Relaxed structures: Pm-3m NiAl(110) on Pnma MoO3(100)

4 cells of NiAl(110) on 3 of MoO3(100), with [1-10] along [001]; the film is strained by −3.2% and −3.5% in the plane and +1.9% along its normal. The learned potential PET-MAD placed the film on the substrate, for up to three pairs of terminations. DFT then relaxed up to 6 Å on each side of the interface, with the rest of the substrate held and the rest of the film rigid, and the same atoms of each slab alone.

The interface (24 Al, 18 Mo, 24 Ni and 54 O atoms), relaxed in r2SCAN+rVV10:
120
Lattice="0 3.9015 0 -11.0606 0 0 0 0 44.8" pbc="T T F"
O -10.141 0.112 6.526
O -6.455 0.112 6.526
O -2.768 0.112 6.526
Mo -10.141 0.282 8.182
Mo -6.454 0.282 8.182
Mo -2.768 0.282 8.182
O -10.143 2.015 8.399
O -6.456 2.015 8.399
O -2.769 2.015 8.399
O -8.299 3.886 8.723
O -4.612 3.886 8.723
O -0.925 3.886 8.723
O -10.143 0.001 10.56
O -6.456 0.001 10.56
O -2.77 0.001 10.56
O -8.3 1.88 10.86
O -4.614 1.88 10.86
O -0.927 1.88 10.86
Mo -8.297 3.609 11.088
Mo -4.61 3.609 11.088
Mo -0.923 3.609 11.088
O -8.296 3.767 12.753
O -4.609 3.767 12.753
O -0.922 3.767 12.753
O -10.139 1.817 13.348
O -6.452 1.817 13.348
O -2.765 1.817 13.348
Mo -10.139 1.651 15.014
Mo -6.452 1.651 15.014
Mo -2.765 1.651 15.014
O -10.139 3.819 15.236
O -6.452 3.819 15.236
O -2.765 3.819 15.236
O -8.296 1.95 15.544
O -4.609 1.95 15.544
O -0.922 1.95 15.544
O -10.139 1.951 17.364
O -6.452 1.951 17.364
O -2.765 1.951 17.364
O -8.296 0.082 17.673
O -4.609 0.082 17.673
O -0.922 0.082 17.673
Mo -8.296 2.25 17.895
Mo -4.609 2.25 17.895
Mo -0.922 2.25 17.895
O -8.296 2.085 19.561
O -4.609 2.085 19.561
O -0.922 2.085 19.561
O -10.139 0.134 20.156
O -6.452 0.134 20.156
O -2.765 0.134 20.156
Mo -10.171 0.123 21.811
Mo -2.766 0.14 21.81
Mo -6.419 0.153 21.814
O -10.194 2.079 22.06
O -6.395 2.068 22.059
O -2.767 2.086 22.063
O -8.295 0.075 22.453
O -4.549 0.104 22.622
O -0.981 0.166 22.612
O -6.474 0.179 24.326
O -10.117 0.149 24.352
Mo -8.296 3.762 24.472
Mo -0.904 0.41 24.631
O -8.296 2.009 24.58
Mo -4.634 3.788 24.645
O -4.622 2.041 24.738
O -0.921 2.162 24.707
O -2.773 0.155 24.821
O -8.303 0.124 26.558
O -5.33 0.148 26.643
O -0.222 0.271 26.647
Al -9.732 0.798 27.544
Al -6.862 0.783 27.525
Al -4.102 0.796 27.839
Al -1.47 0.803 27.872
Ni -8.307 2.702 28.13
Ni -5.544 2.71 28.201
Ni -0.022 2.736 28.187
Ni -2.787 2.736 28.28
Ni -11.052 0.862 29.933
Ni -8.311 0.854 29.851
Ni -5.572 0.853 29.924
Ni -2.785 0.821 30.112
Al -9.677 2.81 30.096
Al -6.949 2.807 30.105
Al -4.194 2.791 30.157
Al -1.37 2.794 30.151
Al -9.681 0.842 32.079
Al -6.945 0.842 32.08
Al -4.189 0.838 32.129
Al -1.375 0.839 32.127
Ni -2.781 2.787 32.14
Ni -11.048 2.79 32.156
Ni -8.314 2.791 32.157
Ni -5.577 2.789 32.159
Ni -8.312 0.832 34.207
Ni -5.547 0.832 34.207
Ni -2.782 0.832 34.207
Ni -0.017 0.832 34.207
Al -9.695 2.783 34.199
Al -6.93 2.783 34.199
Al -4.165 2.783 34.199
Al -1.4 2.783 34.199
Ni -8.313 2.782 36.218
Ni -5.548 2.782 36.218
Ni -2.783 2.782 36.218
Ni -0.018 2.782 36.218
Al -9.696 0.832 36.26
Al -6.931 0.832 36.26
Al -4.166 0.832 36.26
Al -1.401 0.832 36.26
Ni -8.313 0.834 38.217
Ni -5.548 0.834 38.217
Ni -2.782 0.834 38.217
Ni -0.017 0.834 38.217
Al -9.695 2.786 38.406
Al -6.93 2.786 38.406
Al -4.165 2.786 38.406
Al -1.4 2.786 38.406

The strained slab of Pm-3m NiAl(110) alone (24 Al and 24 Ni atoms), relaxed in r2SCAN+rVV10:
48
Lattice="0 3.9015 0 -11.0606 0 0 0 0 24" pbc="T T F"
Al -9.677 0.75 6.702
Al -6.912 0.75 6.702
Al -4.146 0.75 6.702
Al -1.381 0.75 6.702
Ni -11.059 2.701 6.966
Ni -8.294 2.701 6.966
Ni -5.529 2.701 6.966
Ni -2.764 2.701 6.966
Ni -11.059 0.75 8.905
Ni -8.294 0.75 8.905
Ni -5.529 0.75 8.905
Ni -2.764 0.75 8.905
Al -9.677 2.701 8.9
Al -6.911 2.701 8.9
Al -4.146 2.701 8.9
Al -1.381 2.701 8.9
Ni -11.059 2.701 10.939
Ni -8.294 2.701 10.939
Ni -5.529 2.701 10.939
Ni -2.764 2.701 10.939
Al -9.677 0.75 10.959
Al -6.911 0.75 10.959
Al -4.146 0.75 10.959
Al -1.381 0.75 10.959
Ni -11.059 0.75 13.028
Ni -8.294 0.75 13.028
Ni -5.529 0.75 13.028
Ni -2.763 0.75 13.028
Al -9.677 2.701 13.02
Al -6.912 2.701 13.02
Al -4.146 2.701 13.02
Al -1.381 2.701 13.02
Ni -8.295 2.7 15.038
Ni -5.53 2.7 15.038
Ni -2.765 2.7 15.038
Ni 0.001 2.7 15.038
Al -9.677 0.75 15.081
Al -6.912 0.75 15.081
Al -4.147 0.75 15.081
Al -1.382 0.75 15.081
Ni -11.059 0.752 17.038
Ni -8.294 0.752 17.038
Ni -5.529 0.752 17.038
Ni -2.764 0.752 17.038
Al -9.677 2.704 17.227
Al -6.912 2.704 17.227
Al -4.146 2.704 17.227
Al -1.381 2.704 17.227
